Relaxed surfaces of Hf4AlSi (P4/mcc)

Miller indices refer to the conventional cell with roughly a = 6.7 Å, c = 5.2 Å. A slab's termination, or an adsorbate's site, needn't be the most stable one. Unless it was free, the lattice is the bulk crystal's, which may come from another functional.

A (211) slab (8 Al, 32 Hf and 8 Si atoms), relaxed in r2SCAN:
48
Lattice="8.4733 0 0 2.0267 10.5913 0 0 0 24.0669" pbc="T T F"
Al 6.088 2.268 7.373
Si 7.083 7.582 7.565
Hf 1.72 4.346 7.898
Hf 2.823 9.712 7.966
Hf 4.425 6.807 8.084
Hf 3.325 1.369 8.157
Hf 7.087 4.967 8.304
Hf 8.006 10.162 8.282
Hf 9.646 7.309 8.542
Hf 8.678 2.012 8.674
Al 4.459 3.959 8.664
Si 5.473 9.247 8.754
Al 2.851 5.602 10.109
Si 1.801 0.305 10.176
Hf 7.031 7.532 10.334
Hf 6.09 2.222 10.363
Hf 9.724 9.956 10.63
Hf 8.693 4.575 10.661
Hf 2.784 2.824 10.832
Hf 3.85 8.202 10.804
Hf 5.492 5.228 11.102
Hf 6.429 10.543 11.068
Si 8.686 1.884 11.43
Al 9.691 7.187 11.395
Si 7.064 3.503 12.637
Al 8.086 8.791 12.672
Hf 1.785 0.158 12.965
Hf 2.874 5.435 12.999
Hf 4.493 2.562 13.235
Hf 5.453 7.775 13.263
Hf 7.057 0.812 13.406
Hf 8.053 6.022 13.436
Hf 1.187 3.165 13.704
Hf 2.272 8.445 13.733
Si 5.476 5.081 13.891
Al 6.453 10.376 13.957
Si 3.83 6.731 15.313
Al 2.818 1.427 15.403
Hf 7.072 3.375 15.393
Hf 8.131 8.668 15.525
Hf 0.19 0.42 15.763
Hf 1.297 5.816 15.784
Hf 3.951 4.018 15.91
Hf 4.878 9.17 15.982
Hf 6.48 6.266 16.101
Hf 5.557 1.04 16.169
Si 2.221 8.396 16.502
Al 1.189 3.119 16.694

A (112) slab (10 Al, 40 Hf and 10 Si atoms), relaxed in r2SCAN:
60
Lattice="9.4324 0 0 0 10.7834 0 0 0 25.551" pbc="T T F"
Hf 7.062 0.531 7.792
Hf 7.086 5.923 7.792
Al 0.045 1.949 8.014
Al 4.671 7.341 8.014
Si 4.794 1.909 8.194
Si 9.355 7.301 8.194
Hf 3.956 4.499 8.337
Hf 0.815 4.689 8.319
Hf 0.76 9.891 8.337
Hf 3.901 10.08 8.319
Hf 7.053 3.302 9.027
Hf 7.096 8.694 9.027
Hf 2.446 1.807 9.681
Hf 2.27 7.199 9.681
Hf 8.537 0.389 10.475
Hf 5.611 0.472 10.489
Al 0.038 3.123 10.492
Si 4.74 3.133 10.538
Hf 5.612 5.781 10.475
Hf 8.538 5.863 10.489
Al 4.678 8.515 10.492
Si 9.409 8.524 10.538
Hf 2.432 4.6 11.086
Hf 2.284 9.992 11.086
Hf 7.052 3.009 12.076
Hf 7.096 8.401 12.076
Hf 0.919 1.686 12.799
Hf 3.797 1.787 12.752
Al 0.058 4.432 12.775
Si 4.716 4.432 12.775
Hf 3.797 7.078 12.799
Hf 0.919 7.179 12.752
Si 0 9.824 12.775
Al 4.658 9.824 12.775
Hf 7.096 0.464 13.475
Hf 7.052 5.856 13.475
Hf 2.432 4.265 14.465
Hf 2.284 9.656 14.465
Si 9.409 0.34 15.013
Si 4.74 5.732 15.013
Al 4.678 0.35 15.059
Hf 8.538 3.001 15.062
Hf 5.612 3.084 15.076
Al 0.038 5.742 15.059
Hf 5.611 8.393 15.062
Hf 8.537 8.476 15.076
Hf 2.27 1.666 15.87
Hf 2.446 7.057 15.87
Hf 7.096 0.171 16.524
Hf 7.053 5.562 16.524
Hf 0.815 4.176 17.232
Hf 3.956 4.366 17.214
Hf 3.901 9.568 17.232
Hf 0.76 9.758 17.214
Si 9.355 1.564 17.357
Si 4.794 6.956 17.357
Al 4.671 1.524 17.536
Al 0.045 6.916 17.536
Hf 7.086 2.942 17.759
Hf 7.062 8.334 17.759

A (101) slab (6 Al, 24 Hf and 6 Si atoms), relaxed in r2SCAN:
36
Lattice="6.6697 0 0 0 8.4733 0 0 0 26.1179" pbc="T T F"
Hf 4.196 2.397 7.714
Al 6.662 4.059 7.717
Hf 0.919 6.833 7.675
Si 3.258 8.278 7.887
Hf 4.324 5.731 8.358
Hf 1.056 1.445 8.474
Hf 5.571 8.283 9.525
Hf 2.323 3.966 9.601
Si 3.3 1.372 10.027
Al 6.641 5.599 9.957
Hf 5.58 2.939 10.306
Hf 2.314 7.229 10.32
Hf 1.057 1.441 11.647
Hf 4.33 5.602 11.663
Si 3.336 3.003 12.028
Al 6.661 7.259 12.022
Hf 4.332 0.427 12.42
Hf 1.061 4.612 12.455
Hf 5.608 3.032 13.663
Hf 2.338 7.217 13.697
Al 0.008 0.385 14.096
Si 3.334 4.64 14.09
Hf 2.339 2.041 14.454
Hf 5.613 6.203 14.471
Hf 4.356 0.414 15.798
Hf 1.09 4.705 15.811
Si 3.37 6.272 16.091
Al 0.028 2.044 16.161
Hf 4.347 3.677 16.517
Hf 1.099 7.834 16.593
Hf 5.614 6.198 17.644
Hf 2.346 1.913 17.76
Si 3.411 7.839 18.23
Hf 5.75 0.81 18.442
Al 0.008 3.584 18.4
Hf 2.473 5.246 18.404

A (100) slab (8 Al, 32 Hf and 8 Si atoms), relaxed in r2SCAN:
48
Lattice="5.2261 0 0 0 13.3394 0 0 0 28.3394" pbc="T T F"
Al 1.307 0 7.434
Al 3.92 0 7.434
Hf 0 2.334 8.702
Hf 2.613 11.006 8.702
Hf 2.613 4.41 8.758
Hf 0 8.93 8.758
Hf 0 5.552 9.848
Hf 2.613 7.787 9.848
Hf 2.613 1.031 9.886
Hf 0 12.308 9.886
Si 1.322 3.309 10.866
Si 3.904 3.309 10.866
Si 1.291 10.03 10.866
Si 3.935 10.03 10.866
Hf 2.613 5.595 11.763
Hf 0 7.744 11.763
Hf 0 1.08 11.879
Hf 2.613 12.26 11.879
Hf 2.613 2.331 13.135
Hf 0 4.32 13.106
Hf 2.613 9.02 13.106
Hf 0 11.009 13.135
Al 1.307 6.67 14.117
Al 3.92 6.67 14.117
Al 1.307 0 14.222
Al 3.92 0 14.222
Hf 0 2.35 15.233
Hf 2.613 4.339 15.205
Hf 0 9 15.205
Hf 2.613 10.99 15.233
Hf 0 5.59 16.46
Hf 2.613 7.749 16.46
Hf 2.613 1.074 16.576
Hf 0 12.265 16.576
Si 1.322 3.361 17.473
Si 3.904 3.361 17.473
Si 1.291 9.979 17.473
Si 3.935 9.979 17.473
Hf 0 1.118 18.491
Hf 2.613 5.639 18.453
Hf 0 7.701 18.453
Hf 2.613 12.222 18.491
Hf 2.613 2.26 19.581
Hf 0 4.336 19.637
Hf 2.613 9.003 19.637
Hf 0 11.08 19.581
Al 1.307 6.67 20.905
Al 3.92 6.67 20.905

A (311) slab (12 Al, 48 Hf and 12 Si atoms), relaxed in r2SCAN:
72
Lattice="8.4733 0 0 -1.1966 14.0281 0 0 0 26.2391" pbc="T T F"
Hf 3.358 1.824 7.767
Al 4.714 4.523 7.811
Si 3.895 11.488 7.812
Hf -0.329 13.613 7.828
Hf 6.035 0.121 8.114
Hf 0.173 2.39 8.081
Hf 1.204 10.788 8.465
Al 2.879 6.258 8.658
Hf 6.976 8.377 8.691
Si 2.298 13.281 8.683
Hf 6.443 11.388 8.833
Hf 3.867 9.075 9.035
Hf 0.047 5.402 9.465
Al 1.221 8.095 9.53
Hf 6.132 3.011 9.657
Si 1.808 1.126 9.82
Hf 5.475 6.238 9.942
Hf 2.776 3.705 9.982
Hf 7.711 0.323 10.423
Hf 3.836 11.909 10.57
Hf 4.406 0.952 10.723
Si 0.217 2.933 10.737
Al -0.369 9.954 10.665
Hf 0.654 12.616 10.902
Hf 5.471 9.062 11.425
Hf 2.859 6.708 11.55
Si 7.054 4.751 11.683
Al 6.481 11.753 11.668
Hf 2.264 9.786 11.757
Hf -0.427 7.358 11.885
Hf 4.47 3.957 12.355
Hf 1.788 1.496 12.523
Hf 1.168 4.616 12.717
Si 5.458 6.558 12.659
Al 4.873 13.575 12.654
Hf 7.067 2.249 12.898
Hf 2.236 12.674 13.341
Hf -0.338 10.307 13.522
Al 4.43 1.348 13.585
Si 3.845 8.366 13.58
Hf -0.958 13.428 13.716
Hf 4.833 10.967 13.884
Hf 1.257 7.566 14.354
Hf 7.039 5.138 14.482
Al 2.822 3.17 14.571
Si 2.249 10.172 14.556
Hf 6.444 8.216 14.689
Hf 3.832 5.861 14.814
Hf 0.176 2.307 15.337
Si 0.613 11.991 15.502
Hf 4.898 13.972 15.516
Al 1.199 4.969 15.574
Hf 5.467 3.015 15.669
Hf 2.789 0.573 15.816
Hf 3.829 8.686 16.297
Hf 6.527 11.219 16.257
Si -0.978 13.798 16.419
Hf 3.171 11.913 16.582
Al -0.391 6.829 16.709
Hf 0.783 9.521 16.774
Hf 5.436 5.849 17.204
Hf 2.86 3.536 17.406
Hf 2.328 6.547 17.548
Si 7.005 1.643 17.556
Al 6.425 8.666 17.581
Hf 8.099 4.135 17.774
Hf 4.465 0.775 18.125
Hf 0.657 12.533 18.158
Hf 1.159 1.311 18.411
Si 5.408 3.436 18.427
Al 4.59 10.401 18.428
Hf 5.945 13.1 18.472

A (100) slab (4 Al, 16 Hf and 4 Si atoms), relaxed in r2SCAN with the first 8 atoms held:
24
Lattice="5.2261 0 0 0 6.6697 0 0 0 27.2763" pbc="T T F"
Hf 0 1.063 11.826
Hf 2.613 5.607 11.826
Hf 2.613 2.343 13.107
Hf 0 4.326 13.107
Al 1.307 0 14.17
Al 3.92 0 14.17
Hf 0 2.343 15.233
Hf 2.613 4.326 15.233
Al 1.307 0 7.393
Al 3.92 0 7.393
Hf 0 2.313 8.677
Hf 2.613 4.356 8.677
Hf 2.613 1.055 9.839
Hf 0 5.615 9.839
Si 1.307 3.335 10.84
Si 3.92 3.335 10.84
Hf 2.613 1.06 16.55
Hf 0 5.61 16.55
Si 1.307 3.335 17.463
Si 3.92 3.335 17.463
Hf 0 1.106 18.482
Hf 2.613 5.563 18.482
Hf 2.613 2.323 19.59
Hf 0 4.346 19.59

A (212) slab (12 Al, 48 Hf and 12 Si atoms), relaxed in r2SCAN:
72
Lattice="8.4733 0 0 3.2233 13.9593 0 0 0 26.793" pbc="T T F"
Al 9.235 13.111 7.373
Hf 3.219 11.914 7.87
Hf 7.621 1.473 8.053
Hf 1.761 7.01 8.412
Si 1.774 2.251 8.462
Si 3.393 9.267 8.469
Hf 9.312 10.287 8.515
Hf 4.384 1.221 8.674
Hf 3.327 4.56 8.917
Al 6.101 5.455 9.249
Hf 5.963 10.09 9.241
Al 7.634 12.434 9.37
Hf 4.975 13.619 9.49
Hf 8.727 4.327 9.619
Hf 7.799 7.803 9.866
Hf 10.318 13.384 10.166
Hf 6.145 2.734 10.41
Hf 4.387 7.554 10.411
Si 8.704 1.688 10.506
Si 10.319 8.696 10.528
Hf 3.412 10.97 10.745
Hf 2.845 2.522 11.072
Hf 1.861 6.027 11.329
Al 4.503 4.863 11.404
Al 6.043 11.837 11.448
Hf 8.653 10.677 11.532
Hf 4.462 0.217 11.743
Hf 7.145 5.745 12.076
Hf 6.078 9.088 12.28
Si 7.071 1.061 12.438
Si 8.703 8.056 12.465
Hf 4.398 13.95 12.504
Hf 8.653 3.338 12.714
Hf 2.789 8.886 13.126
Hf 10.254 12.35 13.313
Al 2.84 4.261 13.378
Al 4.437 11.223 13.415
Hf 5.496 3.134 13.48
Hf 4.488 6.598 13.667
Hf 7.097 12.146 14.079
Hf 2.878 1.534 14.289
Si 7.047 7.428 14.328
Si 5.456 0.463 14.355
Hf 9.672 6.396 14.513
Hf 8.605 9.739 14.717
Hf 8.064 1.307 15.05
Al 1.233 3.647 15.345
Hf 7.097 4.807 15.261
Al 2.774 10.621 15.389
Hf 5.415 9.457 15.464
Hf 4.432 12.962 15.721
Hf 3.865 4.514 16.048
Si 5.431 6.788 16.265
Si 7.046 13.796 16.287
Hf 2.89 7.93 16.382
Hf 9.605 12.749 16.383
Hf 5.432 2.099 16.627
Hf 7.951 7.681 16.927
Hf 7.023 11.157 17.174
Hf 2.301 1.865 17.304
Al 8.116 3.049 17.423
Al 9.649 10.028 17.544
Hf 1.313 5.394 17.553
Hf 3.95 10.924 17.876
Hf 8.143 0.304 18.119
Hf 6.438 5.197 18.278
Si 3.884 6.217 18.324
Si 5.502 13.233 18.331
Hf 5.516 8.474 18.381
Hf 4.906 0.052 18.74
Hf 4.058 3.57 18.923
Al 6.515 2.372 19.42

A (110) slab (6 Al, 24 Hf and 6 Si atoms), relaxed in r2SCAN with the first 12 atoms held:
36
Lattice="5.2261 0 0 0 9.4324 0 0 0 27.7462" pbc="T T F"
Hf 0 2.409 12.216
Hf 2.613 7.024 12.216
Al 1.307 0 13.121
Al 3.92 0 13.121
Si 1.307 4.716 13.121
Si 3.92 4.716 13.121
Hf 2.613 2.409 14.027
Hf 0 7.024 14.027
Hf 0 3.811 15.429
Hf 2.613 5.621 15.429
Hf 0 0.905 15.53
Hf 2.613 8.527 15.53
Hf 2.613 2.207 7.814
Hf 0 7.225 7.814
Al 1.307 4.716 8.204
Al 3.92 4.716 8.204
Si 1.307 0 8.477
Si 3.92 0 8.477
Hf 0 2.302 9.363
Hf 2.613 7.131 9.363
Hf 2.613 3.811 10.734
Hf 0 5.621 10.734
Hf 2.613 0.91 10.75
Hf 0 8.523 10.75
Hf 2.613 2.307 17.012
Hf 0 7.126 17.012
Si 1.307 0 17.818
Si 3.92 0 17.818
Al 1.307 4.716 17.821
Al 3.92 4.716 17.821
Hf 0 2.281 18.916
Hf 2.613 7.151 18.916
Hf 2.613 0.865 20.035
Hf 0 8.568 20.035
Hf 2.613 3.729 20.07
Hf 0 5.703 20.07

A (320) slab (12 Al, 48 Hf and 12 Si atoms), relaxed in r2SCAN with the first 27 atoms held:
72
Lattice="5.2261 0 0 0 24.048 0 0 0 26.1799" pbc="T T F"
Hf 2.613 5.884 11.125
Hf 0 15.488 11.2
Hf 2.613 23.558 11.28
Al 1.307 12.949 11.615
Al 3.92 12.949 11.615
Hf 2.613 2.34 11.949
Hf 0 10.41 12.03
Hf 2.613 20.014 12.105
Hf 0 4.115 12.304
Si 1.307 17.574 12.54
Si 3.92 17.574 12.54
Hf 0 6.984 12.775
Hf 0 0.69 13.05
Hf 2.613 15.133 12.975
Hf 2.613 8.759 13.13
Al 1.307 22.198 13.465
Al 3.92 22.198 13.465
Hf 2.613 11.589 13.799
Hf 0 19.659 13.88
Hf 2.613 5.215 13.955
Hf 0 13.364 14.154
Si 1.307 2.775 14.39
Si 3.92 2.775 14.39
Hf 0 16.233 14.625
Hf 2.613 0.334 14.825
Hf 0 9.939 14.899
Hf 2.613 18.009 14.98
Al 1.311 18.505 7.779
Al 3.915 18.505 7.779
Hf 0 21.038 7.787
Hf 0 15.998 8.434
Hf 2.613 7.76 8.509
Hf 2.613 1.364 8.682
Hf 0 9.496 8.727
Si 1.303 23.09 8.9
Si 3.924 23.09 8.9
Hf 0 12.574 9.161
Hf 2.613 20.65 9.284
Hf 0 6.411 9.446
Hf 2.613 14.31 9.516
Al 1.296 3.73 9.623
Al 3.93 3.73 9.623
Hf 2.613 10.771 10.099
Hf 2.613 17.138 10.067
Hf 0 1.125 10.214
Hf 0 18.87 10.392
Si 1.329 8.349 10.775
Si 3.897 8.349 10.775
Hf 0 21.763 10.948
Al 1.306 7.403 15.295
Al 3.92 7.403 15.295
Hf 2.613 20.85 15.605
Hf 2.613 14.428 15.817
Hf 0 4.808 15.893
Hf 0 22.618 16.008
Si 1.327 11.995 16.156
Si 3.899 11.995 16.156
Hf 0 1.424 16.376
Hf 2.613 3.108 16.741
Hf 0 19.225 16.708
Hf 2.613 9.578 16.834
Hf 2.613 6.006 17.318
Al 1.3 16.614 17.3
Al 3.926 16.614 17.3
Hf 0 13.939 17.482
Hf 2.613 23.611 17.607
Hf 0 7.957 17.69
Si 1.26 21.279 18.015
Si 3.966 21.279 18.015
Hf 0 10.87 18.217
Hf 2.613 19.029 18.247
Hf 2.613 12.654 18.414

A (310) slab (10 Al, 40 Hf and 10 Si atoms), relaxed in r2SCAN:
60
Lattice="5.2261 0 0 0 21.0915 0 0 0 24.3366" pbc="T T F"
Hf 0 17.352 7.708
Al 1.298 2.195 7.819
Al 3.928 2.195 7.819
Hf 2.613 6.765 7.776
Hf 2.613 10.293 7.819
Hf 0 20.644 7.819
Si 1.351 12.733 8.008
Si 3.875 12.733 8.008
Hf 2.613 15.224 8.248
Hf 0 4.843 8.272
Hf 2.613 18.686 8.391
Hf 0 8.11 8.486
Hf 0 10.889 9.566
Hf 2.613 0.247 9.667
Hf 0 14.344 9.739
Hf 2.613 3.912 9.76
Si 1.315 6.347 10.108
Si 3.911 6.347 10.108
Al 1.304 16.869 10.127
Al 3.922 16.869 10.127
Hf 2.613 8.801 10.283
Hf 0 19.405 10.376
Hf 0 1.791 10.45
Hf 2.613 12.428 10.476
Hf 0 4.478 11.659
Hf 2.613 15.003 11.809
Hf 0 7.986 11.928
Hf 2.613 18.612 12.024
Si 1.332 0 12.168
Si 3.894 0 12.168
Al 1.291 10.546 12.168
Al 3.936 10.546 12.168
Hf 2.613 2.479 12.313
Hf 0 13.106 12.409
Hf 2.613 6.088 12.527
Hf 0 16.614 12.678
Hf 2.613 8.663 13.86
Hf 0 19.3 13.886
Hf 0 1.686 13.96
Hf 2.613 12.291 14.054
Al 1.304 4.222 14.21
Al 3.922 4.222 14.21
Si 1.315 14.745 14.228
Si 3.911 14.745 14.228
Hf 0 6.748 14.597
Hf 2.613 17.179 14.577
Hf 2.613 20.845 14.67
Hf 0 10.202 14.77
Hf 2.613 2.406 15.946
Hf 0 12.981 15.851
Hf 2.613 5.867 16.089
Hf 0 16.248 16.065
Si 1.351 8.358 16.329
Si 3.875 8.358 16.329
Hf 0 0.448 16.517
Hf 2.613 10.798 16.517
Al 1.298 18.897 16.518
Al 3.928 18.897 16.518
Hf 0 3.739 16.628
Hf 2.613 14.326 16.56

A (210) slab (8 Al, 32 Hf and 8 Si atoms), relaxed in r2SCAN with the first 19 atoms held:
48
Lattice="5.2261 0 0 0 14.9139 0 0 0 26.5528" pbc="T T F"
Hf 2.613 1.362 11.119
Hf 0 3.08 11.692
Hf 0 14.502 12.006
Al 1.307 11.931 12.103
Al 3.92 11.931 12.103
Hf 0 9.36 12.2
Hf 0 5.868 12.515
Hf 2.613 7.586 13.087
Hf 2.613 3.967 13.466
Si 1.307 1.491 13.595
Si 3.92 1.491 13.595
Hf 2.613 13.93 13.724
Hf 2.613 10.311 14.102
Hf 0 12.028 14.674
Hf 0 8.537 14.989
Al 1.307 5.966 15.086
Al 3.92 5.966 15.086
Hf 0 3.394 15.183
Hf 0 14.817 15.498
Si 1.264 13.351 7.704
Si 3.962 13.351 7.704
Hf 2.613 0.702 7.752
Hf 2.613 10.95 7.814
Hf 2.613 7.492 8.305
Hf 0 8.919 8.787
Al 1.301 3.003 8.976
Al 3.925 3.003 8.976
Hf 0 0.324 9.247
Hf 0 5.673 9.151
Hf 0 11.787 9.529
Hf 2.613 13.514 10.15
Hf 2.613 9.902 10.478
Hf 2.613 4.998 10.734
Si 1.323 7.457 10.676
Si 3.904 7.457 10.676
Hf 2.613 1.55 16.102
Si 1.323 10.393 16.497
Si 3.903 10.393 16.497
Hf 2.613 12.835 16.479
Hf 2.613 7.911 16.86
Hf 2.613 4.304 16.975
Hf 0 6.021 17.558
Hf 0 2.43 17.84
Hf 0 12.095 18.141
Al 1.298 14.77 18.179
Al 3.929 14.77 18.179
Hf 0 9.005 18.394
Hf 2.613 10.681 18.82

A (001) slab (8 Al, 32 Hf and 8 Si atoms), relaxed in r2SCAN:
48
Lattice="6.6697 0 0 0 13.3394 0 0 0 25.4522" pbc="T T F"
Al 6.639 0.18 7.449
Si 3.304 9.943 7.662
Hf 1.138 11.113 8.819
Hf 4.363 12.205 8.817
Hf 2.335 1.118 8.919
Hf 1.133 4.264 8.941
Hf 2.351 7.748 8.911
Hf 5.547 9.019 8.893
Hf 5.551 2.332 8.961
Hf 4.312 5.529 8.961
Al 6.666 6.659 9.98
Si 3.325 3.304 10.133
Si 3.34 10.024 10.107
Al 0.006 13.333 10.112
Hf 4.328 7.728 11.32
Hf 1.07 9.016 11.302
Hf 5.618 10.997 11.348
Hf 4.341 1.057 11.393
Hf 1.059 2.322 11.392
Hf 5.597 4.323 11.358
Hf 2.322 5.585 11.352
Hf 2.36 12.282 11.353
Si 3.336 3.327 12.731
Al 6.657 6.665 12.695
Si 3.334 9.997 12.722
Al 0.013 13.335 12.757
Hf 2.342 1.058 14.132
Hf 5.6 2.346 14.15
Hf 1.052 4.328 14.104
Hf 4.31 5.612 14.1
Hf 2.329 7.727 14.059
Hf 5.611 8.992 14.06
Hf 1.073 10.993 14.094
Hf 4.348 12.255 14.1
Si 3.33 3.354 15.345
Al 6.664 6.664 15.34
Si 3.345 9.973 15.319
Al 0.004 13.329 15.472
Hf 4.318 1.078 16.541
Hf 4.335 7.788 16.533
Hf 1.119 9.002 16.491
Hf 5.537 10.934 16.511
Hf 2.357 12.199 16.492
Hf 1.122 2.349 16.559
Hf 5.532 4.444 16.633
Hf 2.306 5.535 16.635
Si 3.366 3.273 17.79
Al 0.031 6.849 18.003
